Relaxed surfaces of Ni3N (P6322)

Miller indices refer to the conventional cell with roughly a = 4.6 Å, c = 4.2 Å. A slab's termination, or an adsorbate's site, needn't be the most stable one. Unless it was free, the lattice is the bulk crystal's, which may come from another functional.

A (11-21) slab (20 N and 60 Ni atoms), relaxed in r2SCAN:
80
Lattice="7.9218 0 0 0 9.6311 0 0 0 24.0426" pbc="T T F"
N 5.302 8.743 7.2
Ni 5.286 0.717 7.861
Ni 7.857 0.76 7.939
N 6.579 2.051 7.933
Ni 3.833 5.503 7.942
N 2.553 6.796 7.907
Ni 2.786 0.818 8.021
Ni 1.295 5.518 7.986
Ni 6.786 5.563 8.033
Ni 3.906 8.119 8.05
Ni 6.618 8.082 8.136
Ni 2.575 3.337 8.231
Ni 5.288 3.304 8.166
Ni 1.326 8.116 8.18
Ni 7.884 3.319 8.258
N 1.362 0.17 8.889
N 5.305 4.984 8.882
Ni 1.293 1.824 9.841
Ni 2.67 6.646 9.85
Ni 5.244 6.649 9.801
Ni 3.99 1.832 9.85
Ni 6.621 1.829 9.864
Ni 0.015 6.65 9.874
N 2.638 3.119 10
N 6.595 7.933 9.997
Ni 1.268 4.396 10.155
Ni 3.976 4.404 10.185
Ni 6.586 4.388 10.203
Ni 0.015 9.221 10.166
Ni 2.662 9.188 10.169
Ni 5.266 9.218 10.176
N 5.304 1.25 11.028
N 1.349 6.061 11.028
Ni 7.919 2.885 11.847
Ni 3.978 7.715 11.838
Ni 2.666 2.911 11.857
Ni 5.254 2.903 11.893
Ni 1.289 7.715 11.88
Ni 6.626 7.719 11.856
N 6.593 4.193 12.039
N 2.633 9.003 12.003
Ni 1.294 0.662 12.149
Ni 3.958 0.68 12.196
Ni 6.627 0.654 12.186
Ni 0.017 5.481 12.205
Ni 2.665 5.478 12.187
Ni 5.25 5.482 12.163
N 1.344 2.315 13.014
N 5.31 7.135 13.015
Ni 2.625 8.809 13.84
Ni 1.305 3.978 13.867
Ni 3.976 3.975 13.877
Ni 6.623 4.008 13.874
Ni 0.016 8.792 13.857
Ni 5.229 8.8 13.887
N 6.599 0.447 14.042
N 2.634 5.263 14.045
Ni 0.029 1.733 14.192
Ni 2.66 1.736 14.179
Ni 5.254 1.741 14.201
Ni 1.283 6.547 14.242
Ni 3.976 6.546 14.169
Ni 6.631 6.55 14.193
N 5.323 3.395 15.154
N 1.344 8.212 15.161
Ni 3.923 0.246 15.785
Ni 6.536 0.228 15.812
Ni 1.327 0.261 15.876
Ni 2.657 5.114 15.907
Ni 5.286 5.081 15.862
Ni 6.747 2.747 16.022
Ni 7.867 5.078 15.992
Ni 2.825 7.633 16.009
N 2.618 1.514 16.109
Ni 3.896 2.805 16.104
N 6.514 6.4 16.136
Ni 5.256 7.678 16.057
Ni 7.794 7.693 16.101
Ni 1.325 2.848 16.181
N 1.341 4.454 16.843

A (11-21) slab with C added as an adsorbate (1 C, 20 N and 60 Ni atoms), relaxed in r2SCAN with the first 41 atoms held:
81
Lattice="7.9218 0 0 0 9.6311 0 0 0 24.0426" pbc="T T F"
N 5.302 8.743 5.95
Ni 5.286 0.717 6.611
Ni 7.857 0.76 6.689
N 6.579 2.051 6.683
Ni 1.295 5.518 6.736
Ni 3.833 5.503 6.692
N 2.553 6.796 6.657
Ni 2.786 0.818 6.771
Ni 6.786 5.563 6.783
Ni 3.906 8.119 6.8
Ni 5.288 3.304 6.916
Ni 1.326 8.116 6.93
Ni 6.618 8.082 6.886
Ni 2.575 3.337 6.981
Ni 7.884 3.319 7.008
N 1.362 0.17 7.639
N 5.305 4.984 7.632
Ni 1.293 1.824 8.591
Ni 3.99 1.832 8.6
Ni 6.621 1.829 8.614
Ni 2.67 6.646 8.6
Ni 5.244 6.649 8.551
Ni 0.015 6.65 8.624
N 6.595 7.933 8.747
N 2.638 3.119 8.75
Ni 1.268 4.396 8.905
Ni 3.976 4.404 8.935
Ni 0.015 9.221 8.916
Ni 2.662 9.188 8.919
Ni 5.266 9.218 8.926
Ni 6.586 4.388 8.953
N 5.304 1.25 9.778
N 1.349 6.061 9.778
Ni 2.666 2.911 10.607
Ni 5.254 2.903 10.643
Ni 7.919 2.885 10.597
Ni 1.289 7.715 10.63
Ni 3.978 7.715 10.588
Ni 6.626 7.719 10.606
N 6.593 4.193 10.789
N 2.633 9.003 10.753
Ni 6.648 0.641 10.899
Ni 1.308 0.678 10.902
Ni 3.961 0.679 10.946
Ni 2.66 5.48 10.942
Ni 5.249 5.479 10.906
Ni 0.018 5.481 10.957
N 1.348 2.325 11.771
N 5.308 7.123 11.76
Ni 1.307 3.97 12.644
Ni 3.965 3.979 12.609
Ni 6.637 4.029 12.623
Ni 0.029 8.807 12.605
Ni 2.621 8.82 12.595
Ni 5.239 8.798 12.629
N 6.573 0.421 12.709
N 2.631 5.27 12.796
Ni 3.978 6.541 12.925
Ni 6.634 6.573 12.949
Ni 0.005 1.742 12.97
Ni 2.66 1.745 12.956
Ni 5.305 1.771 12.961
Ni 1.288 6.557 12.988
N 5.293 3.453 13.856
N 1.363 8.234 13.911
Ni 3.988 0.212 14.516
Ni 6.569 0.26 14.588
Ni 5.306 5.103 14.634
Ni 1.337 0.305 14.733
Ni 2.615 5.087 14.662
Ni 7.897 5.15 14.708
N 2.78 1.483 14.845
Ni 2.834 7.632 14.751
Ni 5.252 7.691 14.812
Ni 7.818 7.709 14.844
Ni 3.922 2.842 14.864
Ni 6.745 2.887 14.855
N 6.514 6.442 14.897
C 7.852 1.49 15.01
Ni 1.343 2.721 15.153
N 1.3 4.432 15.595

A (11-21) slab with C added as an adsorbate (1 C, 20 N and 60 Ni atoms), relaxed in r2SCAN with the first 41 atoms held:
81
Lattice="7.9218 0 0 0 9.6311 0 0 0 24.0426" pbc="T T F"
N 5.302 8.743 5.95
Ni 5.286 0.717 6.611
Ni 7.857 0.76 6.689
N 6.579 2.051 6.683
Ni 1.295 5.518 6.736
Ni 3.833 5.503 6.692
N 2.553 6.796 6.657
Ni 2.786 0.818 6.771
Ni 6.786 5.563 6.783
Ni 3.906 8.119 6.8
Ni 5.288 3.304 6.916
Ni 1.326 8.116 6.93
Ni 6.618 8.082 6.886
Ni 2.575 3.337 6.981
Ni 7.884 3.319 7.008
N 1.362 0.17 7.639
N 5.305 4.984 7.632
Ni 1.293 1.824 8.591
Ni 3.99 1.832 8.6
Ni 6.621 1.829 8.614
Ni 2.67 6.646 8.6
Ni 5.244 6.649 8.551
Ni 0.015 6.65 8.624
N 6.595 7.933 8.747
N 2.638 3.119 8.75
Ni 1.268 4.396 8.905
Ni 3.976 4.404 8.935
Ni 0.015 9.221 8.916
Ni 2.662 9.188 8.919
Ni 5.266 9.218 8.926
Ni 6.586 4.388 8.953
N 5.304 1.25 9.778
N 1.349 6.061 9.778
Ni 2.666 2.911 10.607
Ni 5.254 2.903 10.643
Ni 7.919 2.885 10.597
Ni 1.289 7.715 10.63
Ni 3.978 7.715 10.588
Ni 6.626 7.719 10.606
N 6.593 4.193 10.789
N 2.633 9.003 10.753
Ni 1.301 0.666 10.906
Ni 6.633 0.658 10.93
Ni 5.244 5.476 10.912
Ni 3.966 0.679 10.958
Ni 0.017 5.478 10.957
Ni 2.654 5.476 10.95
N 1.34 2.318 11.77
N 5.297 7.132 11.757
Ni 1.291 3.962 12.646
Ni 3.973 3.967 12.639
Ni 6.621 4.017 12.627
Ni 0.025 8.804 12.593
Ni 2.648 8.782 12.581
Ni 5.259 8.813 12.61
N 6.62 0.458 12.794
N 2.637 5.246 12.819
Ni 2.684 1.731 12.916
Ni 3.967 6.538 12.922
Ni 6.616 6.569 12.925
Ni 0.019 1.764 12.964
Ni 5.324 1.787 13
Ni 1.283 6.545 12.954
N 5.326 3.421 13.925
N 1.345 8.164 13.883
Ni 4 0.207 14.501
Ni 1.391 0.187 14.603
Ni 6.568 0.28 14.57
Ni 2.518 5.023 14.648
Ni 5.237 5.125 14.606
Ni 7.8 5.236 14.615
N 2.716 1.417 14.837
Ni 2.805 7.583 14.761
Ni 5.217 7.707 14.788
Ni 7.765 7.75 14.829
Ni 1.407 2.635 14.894
Ni 3.912 2.793 14.869
Ni 6.758 2.99 14.943
N 6.472 6.463 14.872
C 1.284 4.398 15.854
N 0.231 3.761 16.045

A (11-21) slab with CH3 added as an adsorbate (1 C, 3 H, 20 N and 60 Ni atoms), relaxed in r2SCAN with the first 41 atoms held:
84
Lattice="7.9218 0 0 0 9.6311 0 0 0 24.0426" pbc="T T F"
N 5.302 8.743 5.95
Ni 5.286 0.717 6.611
Ni 7.857 0.76 6.689
N 6.579 2.051 6.683
Ni 1.295 5.518 6.736
Ni 3.833 5.503 6.692
N 2.553 6.796 6.657
Ni 2.786 0.818 6.771
Ni 6.786 5.563 6.783
Ni 3.906 8.119 6.8
Ni 5.288 3.304 6.916
Ni 1.326 8.116 6.93
Ni 6.618 8.082 6.886
Ni 2.575 3.337 6.981
Ni 7.884 3.319 7.008
N 1.362 0.17 7.639
N 5.305 4.984 7.632
Ni 1.293 1.824 8.591
Ni 3.99 1.832 8.6
Ni 6.621 1.829 8.614
Ni 2.67 6.646 8.6
Ni 5.244 6.649 8.551
Ni 0.015 6.65 8.624
N 6.595 7.933 8.747
N 2.638 3.119 8.75
Ni 1.268 4.396 8.905
Ni 3.976 4.404 8.935
Ni 0.015 9.221 8.916
Ni 2.662 9.188 8.919
Ni 5.266 9.218 8.926
Ni 6.586 4.388 8.953
N 5.304 1.25 9.778
N 1.349 6.061 9.778
Ni 2.666 2.911 10.607
Ni 5.254 2.903 10.643
Ni 7.919 2.885 10.597
Ni 1.289 7.715 10.63
Ni 3.978 7.715 10.588
Ni 6.626 7.719 10.606
N 6.593 4.193 10.789
N 2.633 9.003 10.753
Ni 1.297 0.665 10.903
Ni 6.629 0.654 10.935
Ni 2.668 5.481 10.936
Ni 5.25 5.483 10.906
Ni 3.961 0.679 10.95
Ni 0.018 5.48 10.955
N 1.344 2.323 11.768
N 5.305 7.129 11.767
Ni 1.283 3.985 12.617
Ni 3.98 3.969 12.617
Ni 6.609 4.008 12.621
Ni 0.019 8.793 12.609
Ni 2.634 8.811 12.59
Ni 5.234 8.796 12.64
N 6.6 0.445 12.791
N 2.638 5.255 12.78
Ni 0.03 1.736 12.939
Ni 2.662 1.746 12.932
Ni 3.989 6.526 12.935
Ni 6.63 6.546 12.945
Ni 5.256 1.738 12.962
Ni 1.299 6.562 12.971
N 5.319 3.392 13.91
N 1.364 8.213 13.908
Ni 3.925 0.24 14.538
Ni 6.549 0.229 14.562
Ni 1.318 0.269 14.62
Ni 2.588 5.063 14.624
Ni 5.293 5.07 14.635
Ni 7.893 5.09 14.742
Ni 6.769 2.77 14.768
Ni 2.831 7.617 14.762
Ni 5.275 7.66 14.802
Ni 7.815 7.686 14.848
N 2.624 1.509 14.858
Ni 1.351 2.842 14.947
Ni 3.899 2.808 14.868
N 6.544 6.377 14.874
N 1.333 4.443 15.814
C 1.281 4.579 17.265
H 1.293 5.637 17.538
H 0.378 4.119 17.672
H 2.155 4.101 17.714

A (11-21) slab with CH3 added as an adsorbate (1 C, 3 H, 20 N and 60 Ni atoms), relaxed in r2SCAN with the first 41 atoms held:
84
Lattice="7.9218 0 0 0 9.6311 0 0 0 24.0426" pbc="T T F"
N 5.302 8.743 5.95
Ni 5.286 0.717 6.611
Ni 7.857 0.76 6.689
N 6.579 2.051 6.683
Ni 1.295 5.518 6.736
Ni 3.833 5.503 6.692
N 2.553 6.796 6.657
Ni 2.786 0.818 6.771
Ni 6.786 5.563 6.783
Ni 3.906 8.119 6.8
Ni 5.288 3.304 6.916
Ni 1.326 8.116 6.93
Ni 6.618 8.082 6.886
Ni 2.575 3.337 6.981
Ni 7.884 3.319 7.008
N 1.362 0.17 7.639
N 5.305 4.984 7.632
Ni 1.293 1.824 8.591
Ni 3.99 1.832 8.6
Ni 6.621 1.829 8.614
Ni 2.67 6.646 8.6
Ni 5.244 6.649 8.551
Ni 0.015 6.65 8.624
N 6.595 7.933 8.747
N 2.638 3.119 8.75
Ni 1.268 4.396 8.905
Ni 3.976 4.404 8.935
Ni 0.015 9.221 8.916
Ni 2.662 9.188 8.919
Ni 5.266 9.218 8.926
Ni 6.586 4.388 8.953
N 5.304 1.25 9.778
N 1.349 6.061 9.778
Ni 2.666 2.911 10.607
Ni 5.254 2.903 10.643
Ni 7.919 2.885 10.597
Ni 1.289 7.715 10.63
Ni 3.978 7.715 10.588
Ni 6.626 7.719 10.606
N 6.593 4.193 10.789
N 2.633 9.003 10.753
Ni 1.289 0.66 10.899
Ni 3.961 0.677 10.946
Ni 6.621 0.658 10.949
Ni 2.671 5.478 10.931
Ni 5.258 5.491 10.914
Ni 0.016 5.482 10.954
N 1.343 2.309 11.767
N 5.306 7.155 11.771
Ni 1.317 3.97 12.613
Ni 3.979 3.983 12.608
Ni 6.626 4.007 12.614
Ni 0.009 8.785 12.607
Ni 2.638 8.812 12.59
Ni 5.212 8.805 12.655
N 6.597 0.442 12.81
N 2.641 5.268 12.789
Ni 2.662 1.703 12.935
Ni 3.983 6.556 12.926
Ni 6.616 6.561 12.949
Ni 0.032 1.721 12.951
Ni 5.256 1.741 12.951
Ni 1.281 6.535 12.965
N 5.305 3.393 13.89
N 1.353 8.203 13.88
Ni 1.321 0.248 14.607
Ni 6.538 0.238 14.607
Ni 5.284 5.085 14.588
Ni 3.927 0.24 14.689
Ni 2.658 5.132 14.651
Ni 7.881 5.053 14.746
N 2.591 1.523 14.833
Ni 3.856 2.835 14.823
Ni 6.746 2.783 14.751
Ni 2.804 7.627 14.756
Ni 7.841 7.637 14.83
Ni 1.309 2.855 14.941
N 6.534 6.367 14.861
Ni 5.28 7.702 14.915
N 1.366 4.459 15.608
C 5.325 9.302 16.19
H 6.27 0.288 16.373
H 4.519 0.318 16.59
H 5.414 8.469 16.903

A (11-21) slab with CH3 added as an adsorbate (1 C, 3 H, 20 N and 60 Ni atoms), relaxed in r2SCAN with the first 41 atoms held:
84
Lattice="7.9218 0 0 0 9.6311 0 0 0 24.0426" pbc="T T F"
N 5.302 8.743 5.95
Ni 5.286 0.717 6.611
Ni 7.857 0.76 6.689
N 6.579 2.051 6.683
Ni 1.295 5.518 6.736
Ni 3.833 5.503 6.692
N 2.553 6.796 6.657
Ni 2.786 0.818 6.771
Ni 6.786 5.563 6.783
Ni 3.906 8.119 6.8
Ni 5.288 3.304 6.916
Ni 1.326 8.116 6.93
Ni 6.618 8.082 6.886
Ni 2.575 3.337 6.981
Ni 7.884 3.319 7.008
N 1.362 0.17 7.639
N 5.305 4.984 7.632
Ni 1.293 1.824 8.591
Ni 3.99 1.832 8.6
Ni 6.621 1.829 8.614
Ni 2.67 6.646 8.6
Ni 5.244 6.649 8.551
Ni 0.015 6.65 8.624
N 6.595 7.933 8.747
N 2.638 3.119 8.75
Ni 1.268 4.396 8.905
Ni 3.976 4.404 8.935
Ni 0.015 9.221 8.916
Ni 2.662 9.188 8.919
Ni 5.266 9.218 8.926
Ni 6.586 4.388 8.953
N 5.304 1.25 9.778
N 1.349 6.061 9.778
Ni 2.666 2.911 10.607
Ni 5.254 2.903 10.643
Ni 7.919 2.885 10.597
Ni 1.289 7.715 10.63
Ni 3.978 7.715 10.588
Ni 6.626 7.719 10.606
N 6.593 4.193 10.789
N 2.633 9.003 10.753
Ni 1.296 0.66 10.903
Ni 3.961 0.678 10.946
Ni 6.632 0.655 10.931
Ni 2.668 5.476 10.932
Ni 5.254 5.488 10.915
Ni 0.015 5.486 10.961
N 1.347 2.317 11.763
N 5.296 7.14 11.774
Ni 1.31 3.983 12.607
Ni 3.984 3.982 12.618
Ni 6.634 4.011 12.619
Ni 0.014 8.789 12.594
Ni 2.641 8.784 12.593
Ni 5.241 8.793 12.648
N 6.601 0.446 12.786
N 2.641 5.268 12.792
Ni 0.031 1.738 12.936
Ni 2.666 1.739 12.922
Ni 5.26 1.74 12.942
Ni 3.966 6.56 12.941
Ni 1.3 6.551 13.001
Ni 6.619 6.574 12.956
N 5.33 3.389 13.888
N 1.337 8.215 13.887
Ni 3.945 0.281 14.521
Ni 6.565 0.231 14.554
Ni 1.33 0.28 14.586
Ni 2.658 5.096 14.642
Ni 5.305 5.069 14.592
Ni 7.879 5.061 14.739
Ni 6.751 2.742 14.766
Ni 3.905 2.816 14.848
Ni 7.786 7.705 14.83
N 2.627 1.522 14.858
Ni 1.332 2.85 14.933
N 6.551 6.383 14.86
Ni 5.228 7.647 14.949
Ni 2.81 7.737 14.851
N 1.353 4.452 15.605
C 3.983 7.794 16.533
H 2.92 7.468 16.7
H 4.096 8.758 17.027
H 4.56 7.033 17.066

A (11-21) slab with H added as an adsorbate (1 H, 20 N and 60 Ni atoms), relaxed in r2SCAN with the first 41 atoms held:
81
Lattice="7.9218 0 0 0 9.6311 0 0 0 24.0426" pbc="T T F"
N 5.302 8.743 5.95
Ni 5.286 0.717 6.611
Ni 7.857 0.76 6.689
N 6.579 2.051 6.683
Ni 1.295 5.518 6.736
Ni 3.833 5.503 6.692
N 2.553 6.796 6.657
Ni 2.786 0.818 6.771
Ni 6.786 5.563 6.783
Ni 3.906 8.119 6.8
Ni 5.288 3.304 6.916
Ni 1.326 8.116 6.93
Ni 6.618 8.082 6.886
Ni 2.575 3.337 6.981
Ni 7.884 3.319 7.008
N 1.362 0.17 7.639
N 5.305 4.984 7.632
Ni 1.293 1.824 8.591
Ni 3.99 1.832 8.6
Ni 6.621 1.829 8.614
Ni 2.67 6.646 8.6
Ni 5.244 6.649 8.551
Ni 0.015 6.65 8.624
N 6.595 7.933 8.747
N 2.638 3.119 8.75
Ni 1.268 4.396 8.905
Ni 3.976 4.404 8.935
Ni 0.015 9.221 8.916
Ni 2.662 9.188 8.919
Ni 5.266 9.218 8.926
Ni 6.586 4.388 8.953
N 5.304 1.25 9.778
N 1.349 6.061 9.778
Ni 2.666 2.911 10.607
Ni 5.254 2.903 10.643
Ni 7.919 2.885 10.597
Ni 1.289 7.715 10.63
Ni 3.978 7.715 10.588
Ni 6.626 7.719 10.606
N 6.593 4.193 10.789
N 2.633 9.003 10.753
Ni 1.292 0.662 10.898
Ni 3.959 0.68 10.943
Ni 6.629 0.656 10.933
Ni 2.667 5.477 10.934
Ni 5.252 5.484 10.912
Ni 0.017 5.483 10.96
N 1.346 2.314 11.763
N 5.306 7.14 11.769
Ni 1.31 3.979 12.611
Ni 3.98 3.978 12.622
Ni 6.626 4.005 12.621
Ni 0.006 8.787 12.599
Ni 2.628 8.814 12.584
Ni 5.226 8.8 12.636
N 6.589 0.447 12.788
N 2.641 5.265 12.793
Ni 0.026 1.733 12.936
Ni 2.659 1.732 12.936
Ni 3.975 6.551 12.921
Ni 6.626 6.552 12.945
Ni 5.242 1.733 12.953
Ni 1.292 6.547 12.999
N 5.321 3.387 13.895
N 1.319 8.218 13.891
Ni 3.921 0.243 14.597
Ni 6.561 0.224 14.552
Ni 1.311 0.274 14.602
Ni 5.289 5.068 14.603
Ni 2.663 5.121 14.652
Ni 7.874 5.064 14.745
Ni 6.746 2.738 14.761
Ni 3.892 2.808 14.845
Ni 2.8 7.677 14.772
Ni 7.793 7.684 14.845
N 2.606 1.526 14.854
Ni 1.318 2.855 14.932
N 6.527 6.381 14.871
Ni 5.252 7.655 14.866
N 1.355 4.457 15.596
H 4.051 8.493 15.6

A (11-21) slab with H added as an adsorbate (1 H, 20 N and 60 Ni atoms), relaxed in r2SCAN with the first 41 atoms held:
81
Lattice="7.9218 0 0 0 9.6311 0 0 0 24.0426" pbc="T T F"
N 5.302 8.743 5.95
Ni 5.286 0.717 6.611
Ni 7.857 0.76 6.689
N 6.579 2.051 6.683
Ni 1.295 5.518 6.736
Ni 3.833 5.503 6.692
N 2.553 6.796 6.657
Ni 2.786 0.818 6.771
Ni 6.786 5.563 6.783
Ni 3.906 8.119 6.8
Ni 5.288 3.304 6.916
Ni 1.326 8.116 6.93
Ni 6.618 8.082 6.886
Ni 2.575 3.337 6.981
Ni 7.884 3.319 7.008
N 1.362 0.17 7.639
N 5.305 4.984 7.632
Ni 1.293 1.824 8.591
Ni 3.99 1.832 8.6
Ni 6.621 1.829 8.614
Ni 2.67 6.646 8.6
Ni 5.244 6.649 8.551
Ni 0.015 6.65 8.624
N 6.595 7.933 8.747
N 2.638 3.119 8.75
Ni 1.268 4.396 8.905
Ni 3.976 4.404 8.935
Ni 0.015 9.221 8.916
Ni 2.662 9.188 8.919
Ni 5.266 9.218 8.926
Ni 6.586 4.388 8.953
N 5.304 1.25 9.778
N 1.349 6.061 9.778
Ni 2.666 2.911 10.607
Ni 5.254 2.903 10.643
Ni 7.919 2.885 10.597
Ni 1.289 7.715 10.63
Ni 3.978 7.715 10.588
Ni 6.626 7.719 10.606
N 6.593 4.193 10.789
N 2.633 9.003 10.753
Ni 1.297 0.664 10.902
Ni 3.961 0.679 10.95
Ni 6.629 0.655 10.934
Ni 2.667 5.479 10.937
Ni 5.25 5.484 10.904
Ni 0.018 5.48 10.955
N 1.343 2.322 11.767
N 5.304 7.131 11.764
Ni 1.287 3.982 12.623
Ni 3.979 3.972 12.615
Ni 6.611 4.009 12.621
Ni 0.015 8.791 12.606
Ni 2.632 8.807 12.588
Ni 5.233 8.8 12.636
N 6.601 0.448 12.789
N 2.634 5.255 12.785
Ni 0.03 1.737 12.94
Ni 2.664 1.746 12.927
Ni 3.983 6.529 12.928
Ni 6.624 6.547 12.942
Ni 5.259 1.742 12.963
Ni 1.292 6.558 12.975
N 5.323 3.394 13.906
N 1.354 8.21 13.903
Ni 3.928 0.241 14.533
Ni 6.548 0.236 14.561
Ni 1.322 0.266 14.611
Ni 2.626 5.089 14.63
Ni 5.283 5.074 14.628
Ni 7.871 5.114 14.747
Ni 6.771 2.778 14.774
Ni 2.825 7.626 14.759
Ni 5.264 7.669 14.799
Ni 7.803 7.695 14.848
N 2.629 1.506 14.851
Ni 3.899 2.81 14.864
N 6.529 6.387 14.868
Ni 1.354 2.824 14.952
N 1.331 4.447 15.764
H 1.297 4.547 16.776

A (11-21) slab with H added as an adsorbate (1 H, 20 N and 60 Ni atoms), relaxed in r2SCAN with the first 41 atoms held:
81
Lattice="7.9218 0 0 0 9.6311 0 0 0 24.0426" pbc="T T F"
N 5.302 8.743 5.95
Ni 5.286 0.717 6.611
Ni 7.857 0.76 6.689
N 6.579 2.051 6.683
Ni 1.295 5.518 6.736
Ni 3.833 5.503 6.692
N 2.553 6.796 6.657
Ni 2.786 0.818 6.771
Ni 6.786 5.563 6.783
Ni 3.906 8.119 6.8
Ni 5.288 3.304 6.916
Ni 1.326 8.116 6.93
Ni 6.618 8.082 6.886
Ni 2.575 3.337 6.981
Ni 7.884 3.319 7.008
N 1.362 0.17 7.639
N 5.305 4.984 7.632
Ni 1.293 1.824 8.591
Ni 3.99 1.832 8.6
Ni 6.621 1.829 8.614
Ni 2.67 6.646 8.6
Ni 5.244 6.649 8.551
Ni 0.015 6.65 8.624
N 6.595 7.933 8.747
N 2.638 3.119 8.75
Ni 1.268 4.396 8.905
Ni 3.976 4.404 8.935
Ni 0.015 9.221 8.916
Ni 2.662 9.188 8.919
Ni 5.266 9.218 8.926
Ni 6.586 4.388 8.953
N 5.304 1.25 9.778
N 1.349 6.061 9.778
Ni 2.666 2.911 10.607
Ni 5.254 2.903 10.643
Ni 7.919 2.885 10.597
Ni 1.289 7.715 10.63
Ni 3.978 7.715 10.588
Ni 6.626 7.719 10.606
N 6.593 4.193 10.789
N 2.633 9.003 10.753
Ni 1.292 0.662 10.899
Ni 3.957 0.681 10.942
Ni 6.633 0.657 10.934
Ni 2.669 5.479 10.935
Ni 5.253 5.485 10.915
Ni 0.016 5.481 10.954
N 1.343 2.313 11.765
N 5.308 7.142 11.768
Ni 1.313 3.977 12.612
Ni 3.977 3.979 12.623
Ni 6.628 4.005 12.62
Ni 0.008 8.791 12.615
Ni 2.631 8.81 12.592
Ni 5.225 8.807 12.618
N 6.589 0.448 12.786
N 2.639 5.268 12.793
Ni 0.027 1.725 12.948
Ni 2.656 1.727 12.936
Ni 5.255 1.747 12.944
Ni 3.979 6.559 12.928
Ni 6.631 6.553 12.942
Ni 1.284 6.544 12.981
N 5.315 3.396 13.896
N 1.353 8.207 13.901
Ni 3.933 0.25 14.615
Ni 6.558 0.235 14.577
Ni 1.324 0.257 14.616
Ni 5.289 5.089 14.592
Ni 2.662 5.123 14.654
Ni 7.88 5.062 14.742
N 2.612 1.516 14.845
Ni 3.888 2.816 14.85
Ni 6.741 2.761 14.767
Ni 2.815 7.637 14.769
Ni 1.32 2.847 14.932
N 6.536 6.379 14.867
Ni 5.289 7.69 14.861
Ni 7.824 7.667 14.852
H 5.179 9.208 15.486
N 1.359 4.451 15.596

A (11-21) slab with O added as an adsorbate (20 N, 60 Ni and 1 O atoms), relaxed in r2SCAN with the first 41 atoms held:
81
Lattice="7.9218 0 0 0 9.6311 0 0 0 24.0426" pbc="T T F"
N 5.302 8.743 5.95
Ni 5.286 0.717 6.611
Ni 7.857 0.76 6.689
N 6.579 2.051 6.683
Ni 1.295 5.518 6.736
Ni 3.833 5.503 6.692
N 2.553 6.796 6.657
Ni 2.786 0.818 6.771
Ni 6.786 5.563 6.783
Ni 3.906 8.119 6.8
Ni 5.288 3.304 6.916
Ni 1.326 8.116 6.93
Ni 6.618 8.082 6.886
Ni 2.575 3.337 6.981
Ni 7.884 3.319 7.008
N 1.362 0.17 7.639
N 5.305 4.984 7.632
Ni 1.293 1.824 8.591
Ni 3.99 1.832 8.6
Ni 6.621 1.829 8.614
Ni 2.67 6.646 8.6
Ni 5.244 6.649 8.551
Ni 0.015 6.65 8.624
N 6.595 7.933 8.747
N 2.638 3.119 8.75
Ni 1.268 4.396 8.905
Ni 3.976 4.404 8.935
Ni 0.015 9.221 8.916
Ni 2.662 9.188 8.919
Ni 5.266 9.218 8.926
Ni 6.586 4.388 8.953
N 5.304 1.25 9.778
N 1.349 6.061 9.778
Ni 2.666 2.911 10.607
Ni 5.254 2.903 10.643
Ni 7.919 2.885 10.597
Ni 1.289 7.715 10.63
Ni 3.978 7.715 10.588
Ni 6.626 7.719 10.606
N 6.593 4.193 10.789
N 2.633 9.003 10.753
Ni 1.295 0.663 10.899
Ni 3.96 0.678 10.946
Ni 6.624 0.659 10.937
Ni 2.67 5.477 10.931
Ni 5.258 5.49 10.91
Ni 0.02 5.484 10.962
N 1.343 2.316 11.764
N 5.3 7.145 11.771
Ni 1.314 3.982 12.608
Ni 3.991 3.992 12.614
Ni 6.631 3.99 12.618
Ni 2.647 8.819 12.59
Ni 7.919 8.788 12.577
Ni 5.225 8.79 12.657
N 6.577 0.444 12.792
N 2.651 5.265 12.791
Ni 0.016 1.736 12.926
Ni 2.662 1.743 12.935
Ni 6.622 6.548 12.934
Ni 3.975 6.567 12.944
Ni 5.232 1.723 12.97
Ni 1.314 6.548 13.009
N 5.324 3.381 13.892
N 1.284 8.213 13.856
Ni 6.594 0.233 14.563
Ni 1.322 0.275 14.568
Ni 5.297 5.057 14.595
Ni 3.913 0.299 14.708
Ni 2.674 5.138 14.654
N 2.579 1.57 14.848
Ni 6.74 2.739 14.77
Ni 3.878 2.845 14.838
Ni 7.9 5.04 14.76
N 6.582 6.335 14.828
Ni 2.753 7.746 14.824
Ni 7.779 7.699 14.833
Ni 1.302 2.872 14.947
Ni 5.296 7.58 15.025
N 1.387 4.468 15.619
O 4.037 8.506 15.846
